Relaxed surfaces of MgRh6SiP3 (P-6m2)

Miller indices refer to the conventional cell with roughly a = 7.1 Å, c = 3.5 Å. A slab's termination, or an adsorbate's site, needn't be the most stable one. Unless it was free, the lattice is the bulk crystal's, which may come from another functional.

A (20-21) slab (4 Mg, 12 P, 24 Rh and 4 Si atoms), relaxed in r2SCAN with the first 22 atoms held:
44
Lattice="7.0666 0 0 3.5333 9.2995 0 0 0 22.5983" pbc="T T F"
Si 7.067 5.321 9.474
Rh 7.067 2.851 9.64
Rh 3.533 0.29 9.91
Rh 5.551 7.215 9.967
Rh 8.582 7.215 9.967
Mg 0 0 10.242
Rh 2.149 4.505 10.408
Rh 4.918 4.505 10.408
P 1.99 2.074 10.529
P 5.076 2.074 10.529
P 3.533 6.469 10.82
Si 7.067 7.957 11.778
Rh 7.067 5.487 11.944
Rh 3.533 2.927 12.214
Rh 2.017 0.552 12.271
Rh 5.049 0.552 12.271
Mg 7.067 2.636 12.546
Rh 4.918 7.141 12.712
Rh 9.216 7.141 12.712
P 1.99 4.71 12.833
P 5.076 4.71 12.833
P 3.533 9.105 13.124
Si 7.067 2.619 7.261
Rh 7.067 0.168 7.58
Rh 5.641 4.55 7.744
Rh 8.492 4.55 7.744
Rh 7.067 7.082 7.709
Mg 3.533 6.637 7.925
P 5.602 8.785 8.148
P 8.532 8.785 8.148
Rh 2.13 1.871 8.203
Rh 4.936 1.871 8.203
P 3.533 3.809 8.36
Si 3.533 1.321 14.18
Rh 7.067 8.084 14.205
Rh 1.859 3.13 14.474
Rh 5.207 3.13 14.474
Rh 3.533 5.559 14.487
Mg 7.067 5.308 14.846
Rh 1.372 0.362 14.929
Rh 5.695 0.362 14.929
P 5.061 7.333 15.083
P 9.072 7.333 15.083
P 7.067 2.199 15.417

A (20-21) slab (4 Mg, 12 P, 24 Rh and 4 Si atoms), relaxed in r2SCAN with the first 22 atoms held:
44
Lattice="7.0666 0 0 3.5333 9.2995 0 0 0 22.5983" pbc="T T F"
Si 7.067 2.619 6.011
Rh 7.067 0.168 6.33
Rh 5.641 4.55 6.494
Rh 8.492 4.55 6.494
Rh 7.067 7.082 6.459
Mg 3.533 6.637 6.675
P 5.602 8.785 6.898
P 8.532 8.785 6.898
Rh 2.13 1.871 6.953
Rh 4.936 1.871 6.953
P 3.533 3.809 7.11
Si 7.067 5.321 8.224
Rh 7.067 2.851 8.39
Rh 3.533 0.29 8.66
Rh 5.551 7.215 8.717
Rh 8.582 7.215 8.717
Mg 0 0 8.992
Rh 2.149 4.505 9.158
Rh 4.918 4.505 9.158
P 1.99 2.074 9.279
P 5.076 2.074 9.279
P 3.533 6.469 9.57
Si 7.067 8.008 10.521
Rh 7.067 5.527 10.711
Rh 3.533 3.02 11.044
Rh 2.032 0.628 11.059
Rh 5.035 0.628 11.059
Mg 7.067 2.621 11.162
Rh 4.911 7.197 11.41
Rh 9.223 7.197 11.41
P 2.008 4.764 11.575
P 5.058 4.764 11.575
P 3.533 9.108 11.908
Rh 7.067 8.102 12.941
Si 3.533 1.423 12.973
Rh 1.646 3.129 13.141
Rh 5.421 3.129 13.141
Rh 3.533 5.593 13.224
Mg 7.067 5.374 13.617
Rh 1.384 0.339 13.712
Rh 5.683 0.339 13.712
P 5.073 7.323 13.807
P 9.06 7.323 13.807
P 7.067 2.067 14.303

A (20-21) slab (4 Mg, 12 P, 24 Rh and 4 Si atoms), relaxed in r2SCAN with the first 22 atoms held:
44
Lattice="7.0666 0 0 3.5333 9.2995 0 0 0 22.5983" pbc="T T F"
P 7.067 2.199 5.931
P 5.061 7.333 6.265
P 9.072 7.333 6.265
Rh 1.372 0.362 6.419
Rh 5.695 0.362 6.419
Mg 7.067 5.308 6.503
Rh 1.859 3.13 6.874
Rh 5.207 3.13 6.874
Rh 3.533 5.559 6.862
Rh 7.067 8.084 7.144
Si 3.533 1.321 7.169
P 3.533 9.105 8.224
P 1.99 4.71 8.516
P 5.076 4.71 8.516
Rh 4.918 7.141 8.636
Rh 9.216 7.141 8.636
Mg 7.067 2.636 8.802
Rh 2.017 0.552 9.077
Rh 5.049 0.552 9.077
Rh 3.533 2.927 9.135
Rh 7.067 5.487 9.404
Si 7.067 7.957 9.57
P 3.533 6.439 10.5
P 2.026 2.06 10.817
P 5.041 2.06 10.817
Rh 2.164 4.488 10.891
Rh 4.903 4.488 10.891
Mg 7.067 0.013 11.071
Rh 3.533 0.22 11.397
Rh 5.488 7.178 11.46
Rh 8.646 7.178 11.46
Rh 7.067 2.881 11.594
Si 7.067 5.355 11.892
P 3.533 3.792 12.97
Rh 2.128 1.853 13.104
Rh 4.938 1.853 13.104
P 5.635 8.785 13.213
P 8.498 8.785 13.213
Mg 3.533 6.58 13.471
Rh 5.632 4.532 13.563
Rh 8.501 4.532 13.563
Rh 7.067 0.135 13.701
Rh 7.067 7.078 13.683
Si 7.067 2.597 13.997

A (20-21) slab with H added as an adsorbate (1 H, 4 Mg, 12 P, 24 Rh and 4 Si atoms), relaxed in r2SCAN with the first 22 atoms held:
45
Lattice="7.0666 0 0 3.5333 9.2995 0 0 0 22.5983" pbc="T T F"
P 7.067 2.199 5.931
P 5.061 7.333 6.265
P 9.072 7.333 6.265
Rh 1.372 0.362 6.419
Rh 5.695 0.362 6.419
Mg 7.067 5.308 6.503
Rh 1.859 3.13 6.874
Rh 5.207 3.13 6.874
Rh 3.533 5.559 6.862
Rh 7.067 8.084 7.144
Si 3.533 1.321 7.169
P 3.533 9.105 8.224
P 1.99 4.71 8.516
P 5.076 4.71 8.516
Rh 4.918 7.141 8.636
Rh 9.216 7.141 8.636
Mg 7.067 2.636 8.802
Rh 2.017 0.552 9.077
Rh 5.049 0.552 9.077
Rh 3.533 2.927 9.135
Rh 7.067 5.487 9.404
Si 7.067 7.957 9.57
P 3.533 6.43 10.512
P 2.032 2.065 10.812
P 5.035 2.065 10.812
Rh 2.161 4.487 10.921
Rh 4.906 4.487 10.921
Mg 0 -0.001 11.04
Rh 3.533 0.235 11.391
Rh 5.498 7.189 11.455
Rh 8.635 7.189 11.455
Rh 7.067 2.857 11.585
Si 7.067 5.34 11.892
P 3.533 3.804 12.998
Rh 2.132 1.851 13.105
Rh 4.935 1.851 13.105
P 5.647 8.78 13.197
P 8.486 8.78 13.197
Mg 3.533 6.552 13.483
Rh 5.664 4.519 13.637
Rh 8.469 4.519 13.637
Rh 7.067 0.104 13.663
Rh 7.067 7.062 13.724
Si 7.067 2.535 13.971
H 7.067 5.35 14.554

A (20-21) slab with H added as an adsorbate (1 H, 4 Mg, 12 P, 24 Rh and 4 Si atoms), relaxed in r2SCAN with the first 22 atoms held:
45
Lattice="7.0666 0 0 3.5333 9.2995 0 0 0 22.5983" pbc="T T F"
P 7.067 2.199 5.931
P 5.061 7.333 6.265
P 9.072 7.333 6.265
Rh 1.372 0.362 6.419
Rh 5.695 0.362 6.419
Mg 7.067 5.308 6.503
Rh 1.859 3.13 6.874
Rh 5.207 3.13 6.874
Rh 3.533 5.559 6.862
Rh 7.067 8.084 7.144
Si 3.533 1.321 7.169
P 3.533 9.105 8.224
P 1.99 4.71 8.516
P 5.076 4.71 8.516
Rh 4.918 7.141 8.636
Rh 9.216 7.141 8.636
Mg 7.067 2.636 8.802
Rh 2.017 0.552 9.077
Rh 5.049 0.552 9.077
Rh 3.533 2.927 9.135
Rh 7.067 5.487 9.404
Si 7.067 7.957 9.57
P 3.517 6.432 10.505
P 2.018 2.065 10.818
P 5.03 2.075 10.811
Rh 2.164 4.478 10.915
Rh 4.906 4.516 10.889
Mg 7.036 0.013 11.039
Rh 3.529 0.233 11.389
Rh 5.48 7.223 11.409
Rh 8.649 7.171 11.513
Rh 7.046 2.875 11.596
Si 7.03 5.357 11.914
P 3.5 3.794 12.984
Rh 2.097 1.833 13.11
Rh 4.901 1.881 13.093
P 5.596 8.796 13.183
P 8.431 8.773 13.229
Mg 3.641 6.553 13.521
Rh 7.014 0.115 13.646
Rh 5.603 4.525 13.643
Rh 8.478 4.523 13.572
Rh 6.963 7.056 13.719
Si 7.043 2.572 13.989
H 5.71 5.959 14.574

A (20-21) slab with H added as an adsorbate (1 H, 4 Mg, 12 P, 24 Rh and 4 Si atoms), relaxed in r2SCAN with the first 22 atoms held:
45
Lattice="7.0666 0 0 3.5333 9.2995 0 0 0 22.5983" pbc="T T F"
Si 7.067 2.619 6.011
Rh 7.067 0.168 6.33
Rh 5.641 4.55 6.494
Rh 8.492 4.55 6.494
Rh 7.067 7.082 6.459
Mg 3.533 6.637 6.675
P 5.602 8.785 6.898
P 8.532 8.785 6.898
Rh 2.13 1.871 6.953
Rh 4.936 1.871 6.953
P 3.533 3.809 7.11
Si 7.067 5.321 8.224
Rh 7.067 2.851 8.39
Rh 3.533 0.29 8.66
Rh 5.551 7.215 8.717
Rh 8.582 7.215 8.717
Mg 0 0 8.992
Rh 2.149 4.505 9.158
Rh 4.918 4.505 9.158
P 1.99 2.074 9.279
P 5.076 2.074 9.279
P 3.533 6.469 9.57
Si 7.067 8.013 10.525
Rh 7.067 5.54 10.7
Rh 2.024 0.633 11.059
Rh 5.043 0.633 11.059
Mg 7.066 2.628 11.107
Rh 3.534 3.03 11.066
Rh 4.908 7.191 11.413
Rh 9.225 7.19 11.414
P 1.993 4.751 11.58
P 5.075 4.752 11.581
P 3.533 9.101 11.927
Rh 7.067 8.079 12.941
Si 3.534 1.401 12.973
Rh 1.594 3.071 13.099
Rh 5.474 3.073 13.101
Rh 3.534 5.576 13.233
Mg 7.07 5.318 13.604
Rh 1.383 0.286 13.738
Rh 5.684 0.288 13.737
P 5.077 7.291 13.813
P 9.059 7.293 13.812
P 7.067 2.034 14.429
H 7.069 2.287 15.829

A (10-11) slab (3 Mg, 9 P, 18 Rh and 3 Si atoms), relaxed in r2SCAN with the first 14 atoms held:
33
Lattice="7.0666 0 0 3.5333 7.0505 0 0 0 23.2976" pbc="T T F"
P 3.533 5.925 10.05
Rh 3.533 2.122 10.209
Mg 7.067 1.738 10.428
Rh 7.067 4.63 10.791
P 1.99 3.605 11.377
P 5.076 3.605 11.377
Si 7.067 7.018 11.441
Rh 4.918 5.941 12.057
Rh 9.216 5.941 12.057
Rh 2.017 1.597 12.526
Rh 5.049 1.597 12.526
P 7.067 0.613 13.089
Rh 3.533 3.86 13.248
Mg 7.067 3.477 13.467
Rh 3.533 0.547 7.335
Mg 7.067 0.156 7.703
Rh 7.067 2.847 7.91
P 2.033 1.948 8.296
P 5.033 1.948 8.296
Si 7.067 5.258 8.39
Rh 2.142 4.224 9.098
Rh 4.925 4.224 9.098
Rh 5.562 6.913 9.476
Rh 8.571 6.913 9.476
Rh 7.067 6.338 13.782
P 5.078 5.33 14.4
P 9.055 5.33 14.4
Si 3.533 1.724 14.611
Rh 1.378 0.494 14.979
Rh 5.689 0.494 14.979
Rh 1.76 3.256 15.339
Rh 5.307 3.256 15.339
P 7.067 1.999 16.027

A (10-11) slab (3 Mg, 9 P, 18 Rh and 3 Si atoms), relaxed in r2SCAN with the first 17 atoms held:
33
Lattice="7.0666 0 0 3.5333 7.0505 0 0 0 23.2976" pbc="T T F"
Rh 3.533 0.547 6.085
Mg 7.067 0.156 6.453
Rh 7.067 2.847 6.66
P 2.033 1.948 7.046
P 5.033 1.948 7.046
Si 7.067 5.258 7.14
Rh 2.142 4.224 7.848
Rh 4.925 4.224 7.848
Rh 5.562 6.913 8.226
Rh 8.571 6.913 8.226
P 3.533 5.925 8.8
Rh 3.533 2.122 8.959
Mg 7.067 1.738 9.178
Rh 7.067 4.63 9.541
P 1.99 3.605 10.127
P 5.076 3.605 10.127
Si 7.067 7.018 10.191
Rh 4.908 5.942 10.778
Rh 9.225 5.942 10.778
Rh 2.031 1.632 11.318
Rh 5.036 1.632 11.318
P 7.067 0.559 11.865
Mg 7.067 3.515 12.077
Rh 3.533 3.933 12.083
Rh 7.067 6.351 12.519
P 5.098 5.336 13.162
P 9.036 5.336 13.162
Si 3.533 1.756 13.382
Rh 1.385 0.481 13.749
Rh 5.681 0.481 13.749
Rh 1.686 3.254 14.044
Rh 5.381 3.254 14.044
P 7.067 1.962 14.802

A (10-11) slab (3 Mg, 9 P, 18 Rh and 3 Si atoms), relaxed in r2SCAN with the first 16 atoms held:
33
Lattice="7.0666 0 0 3.5333 7.0505 0 0 0 23.2976" pbc="T T F"
P 7.067 1.999 6.021
Rh 1.76 3.256 6.709
Rh 5.307 3.256 6.709
Rh 1.378 0.494 7.068
Rh 5.689 0.494 7.068
Si 3.533 1.724 7.437
P 5.078 5.33 7.648
P 9.055 5.33 7.648
Rh 7.067 6.338 8.265
Mg 7.067 3.477 8.581
Rh 3.533 3.86 8.8
P 7.067 0.613 8.959
Rh 2.017 1.597 9.522
Rh 5.049 1.597 9.522
Rh 4.918 5.941 9.99
Rh 9.216 5.941 9.99
Si 7.067 7.006 10.583
P 2.005 3.592 10.686
P 5.062 3.592 10.686
Rh 7.067 4.623 11.218
Mg 7.067 1.74 11.621
Rh 3.533 2.068 11.821
P 3.533 5.843 12.026
Rh 5.56 6.861 12.575
Rh 8.573 6.861 12.575
Rh 2.129 4.164 12.953
Rh 4.937 4.164 12.953
P 2.029 1.889 13.749
P 5.037 1.889 13.749
Si 7.067 5.205 13.65
Rh 7.067 2.793 14.156
Mg 7.067 0.113 14.344
Rh 3.533 0.499 14.715

A (10-11) slab with H added as an adsorbate (1 H, 3 Mg, 9 P, 18 Rh and 3 Si atoms), relaxed in r2SCAN with the first 16 atoms held:
34
Lattice="7.0666 0 0 3.5333 7.0505 0 0 0 23.2976" pbc="T T F"
P 7.067 1.999 6.021
Rh 1.76 3.256 6.709
Rh 5.307 3.256 6.709
Rh 1.378 0.494 7.068
Rh 5.689 0.494 7.068
Si 3.533 1.724 7.437
P 5.078 5.33 7.648
P 9.055 5.33 7.648
Rh 7.067 6.338 8.265
Mg 7.067 3.477 8.581
Rh 3.533 3.86 8.8
P 7.067 0.613 8.959
Rh 2.017 1.597 9.522
Rh 5.049 1.597 9.522
Rh 4.918 5.941 9.99
Rh 9.216 5.941 9.99
Si 7.067 7.007 10.592
P 2.01 3.592 10.684
P 5.056 3.592 10.684
Rh 7.067 4.611 11.212
Mg 7.067 1.716 11.589
Rh 3.533 2.066 11.852
P 3.533 5.877 12.031
Rh 5.58 6.856 12.577
Rh 8.553 6.856 12.577
Rh 2.152 4.186 12.935
Rh 4.915 4.186 12.935
Si 7.067 5.21 13.604
P 2.029 1.909 13.764
P 5.038 1.909 13.764
Rh 7.067 2.817 14.054
Mg 7.067 0.145 14.347
Rh 3.533 0.612 14.763
H 3.533 1.439 16.116

A (10-11) slab with H added as an adsorbate (1 H, 3 Mg, 9 P, 18 Rh and 3 Si atoms), relaxed in r2SCAN with the first 16 atoms held:
34
Lattice="7.0666 0 0 3.5333 7.0505 0 0 0 23.2976" pbc="T T F"
P 7.067 1.999 6.021
Rh 1.76 3.256 6.709
Rh 5.307 3.256 6.709
Rh 1.378 0.494 7.068
Rh 5.689 0.494 7.068
Si 3.533 1.724 7.437
P 5.078 5.33 7.648
P 9.055 5.33 7.648
Rh 7.067 6.338 8.265
Mg 7.067 3.477 8.581
Rh 3.533 3.86 8.8
P 7.067 0.613 8.959
Rh 2.017 1.597 9.522
Rh 5.049 1.597 9.522
Rh 4.918 5.941 9.99
Rh 9.216 5.941 9.99
Si 7.067 7.014 10.59
P 2.001 3.605 10.692
P 5.066 3.605 10.692
Rh 7.067 4.626 11.237
Mg 7.067 1.731 11.623
Rh 3.533 2.113 11.779
P 3.533 5.858 12.042
Rh 5.54 6.899 12.573
Rh 8.593 6.899 12.573
Rh 2.113 4.181 12.992
Rh 4.954 4.181 12.992
P 2.082 1.927 13.742
P 4.985 1.927 13.742
Si 7.067 5.25 13.666
Rh 7.067 2.746 14.255
Mg 7.067 0.097 14.374
Rh 3.533 0.493 14.729
H 7.067 1.764 15.557

A (11-20) slab (3 Mg, 9 P, 18 Rh and 3 Si atoms), relaxed in r2SCAN+rVV10 with the first 11 atoms held:
33
Lattice="3.4899 0 0 0 12.215 0 0 0 23.5368" pbc="T T F"
Rh 0 9.381 10.696
Rh 1.745 1.163 10.826
P 1.745 11.068 10.855
P 1.745 4.961 11.3
Rh 1.745 7.27 11.329
Rh 0 3.274 11.459
Mg 0 0 12.841
P 1.745 2.293 12.841
Rh 0 5.667 12.841
Si 0 8.143 12.841
Rh 1.745 9.889 12.841
Rh 0 3.587 7.29
P 1.745 4.979 7.328
Rh 1.745 7.234 7.438
P 1.745 11.111 7.822
Rh 1.745 1.201 7.922
Rh 0 9.491 7.927
Mg 0 6.118 9.234
Si 0 2.055 9.258
P 1.745 8.422 9.307
Rh 1.745 3.782 9.351
Rh 0 11.79 9.379
Rh 0 3.28 14.178
Rh 1.745 7.223 14.314
P 1.745 4.921 14.386
Rh 1.745 1.221 14.811
P 1.745 11.024 14.919
Rh 0 9.232 15.063
Rh 0 11.845 16.083
Si 0 2.052 16.282
Rh 1.745 3.733 16.307
P 1.745 8.378 16.33
Mg 0 6.052 16.382

A (21-31) slab (6 Mg, 18 P, 36 Rh and 6 Si atoms), relaxed in r2SCAN+rVV10 with the first 25 atoms held:
66
Lattice="7.8686 0 0 -0.0646 9.9222 0 0 0 25.8691" pbc="T T F"
P 7.03 7.278 10.81
Rh 2.322 5.129 11.021
Rh 5.018 5.925 10.998
Rh 2.515 9.735 11.295
P 4.102 3.709 11.408
Mg 1.548 2.465 11.891
Rh 1.174 7.424 12.169
Rh 6.837 1.221 12.395
Rh 6.256 3.969 12.507
P 0.542 5.098 12.492
Si 4.644 9.902 12.533
P 0.709 9.743 12.736
Rh 3.87 7.594 12.946
Rh 6.566 8.39 12.923
Rh 4.127 2.278 13.22
P 5.65 6.174 13.333
Mg 3.096 4.93 13.816
Rh 2.722 9.889 14.094
Rh 0.517 3.686 14.32
Rh 7.804 6.434 14.432
P 2.09 7.563 14.418
Si 6.256 2.445 14.458
P 2.322 2.286 14.661
Rh 0.31 0.933 14.848
Rh 5.482 0.137 14.871
Rh 7.321 0.402 7.611
Rh 7.274 5.122 7.676
P 0.985 8.822 7.756
Mg 6.242 7.611 8.107
Rh 5.942 2.595 8.489
P 5.271 0.264 8.609
Rh 3.564 6.173 8.619
Si 1.517 4.83 8.699
Rh 3.062 9.06 8.655
P 5.372 4.821 8.783
Rh 0.74 2.529 9.105
Rh 3.393 3.416 9.181
Rh 0.948 7.185 9.299
P 2.599 1.255 9.414
Mg 7.793 9.887 10.097
Rh 7.509 4.914 10.334
Rh 5.183 8.683 10.465
Rh 4.701 1.492 10.64
P 6.83 2.641 10.559
Si 3.079 7.445 10.55
Rh 5.661 4.752 15.148
P 7.242 8.636 15.314
Mg 4.694 7.329 15.749
Rh 4.331 2.46 15.941
Rh 2.032 6.141 16.184
P 3.725 0.074 16.312
Si 7.796 4.92 16.468
Rh 1.471 9 16.469
Rh 1.845 3.408 16.715
P 3.817 4.667 16.682
Rh 7.005 2.574 16.786
P 0.978 1.291 17.236
Rh 7.252 7.228 17.205
Mg 6.258 0.02 17.663
Rh 5.838 4.822 17.881
Rh 3.847 8.505 17.99
Rh 3.139 1.299 18.071
P 5.12 2.624 18.18
Si 1.638 7.401 18.186
Rh 3.386 5.903 18.525
P 5.412 6.974 18.602

A (21-31) slab (6 Mg, 18 P, 36 Rh and 6 Si atoms), relaxed in r2SCAN+rVV10 with the first 24 atoms held:
66
Lattice="7.8686 0 0 -0.0646 9.9222 0 0 0 25.4089" pbc="T T F"
P 5.65 6.174 10.537
Mg 3.096 4.93 11.021
Rh 2.722 9.889 11.298
Rh 0.517 3.686 11.524
Rh 7.804 6.434 11.636
P 2.09 7.563 11.622
Si 6.256 2.445 11.662
P 2.322 2.286 11.865
Rh 5.482 0.137 12.076
Rh 0.31 0.933 12.053
Rh 5.675 4.743 12.35
P 7.198 8.64 12.463
Mg 4.644 7.395 12.946
Rh 4.334 2.432 13.224
Rh 2.064 6.151 13.45
P 3.702 0.106 13.547
Si 7.804 4.91 13.588
Rh 1.483 8.899 13.562
P 3.87 4.751 13.791
Rh 7.03 2.602 14.001
Rh 1.857 3.398 13.978
Rh 7.223 7.208 14.275
P 0.941 1.182 14.388
Mg 6.192 9.86 14.871
Mg 7.704 9.698 7.425
Rh 7.607 4.985 7.668
Rh 4.801 1.621 7.844
P 6.8 2.787 7.786
Rh 5.12 8.655 7.771
Si 3.074 7.372 7.87
P 6.882 7.2 7.955
Rh 5.002 5.903 8.322
Rh 2.406 5.064 8.404
Mg 1.677 2.384 8.515
P 4.184 3.702 8.504
Rh 2.526 9.67 8.502
Rh 1.049 7.378 9.209
Rh 6.877 1.212 9.573
Si 4.706 0.016 9.68
P 0.556 5.077 9.728
Rh 6.239 3.937 9.783
P 0.756 9.732 9.923
Rh 3.814 7.598 10.169
Rh 6.535 8.373 10.171
Rh 4.087 2.279 10.412
Rh 5.888 4.909 15.119
Rh 3.614 8.588 15.32
Rh 3.127 1.405 15.421
P 5.261 2.607 15.511
Si 1.449 7.4 15.523
P 5.411 7.16 15.737
Rh 3.393 5.842 15.845
Rh 0.708 5.051 15.928
P 2.493 3.639 16.338
Rh 0.882 9.777 16.321
Mg 7.765 2.442 16.987
Rh 7.409 7.339 17.046
Rh 5.286 1.13 17.227
Rh 4.685 3.994 17.39
P 6.782 5.117 17.362
Si 3.107 9.829 17.406
P 6.896 9.575 17.639
Rh 2.286 7.608 17.682
Rh 4.953 8.283 17.694
Rh 2.511 2.123 17.924
P 4.023 6.194 18.12
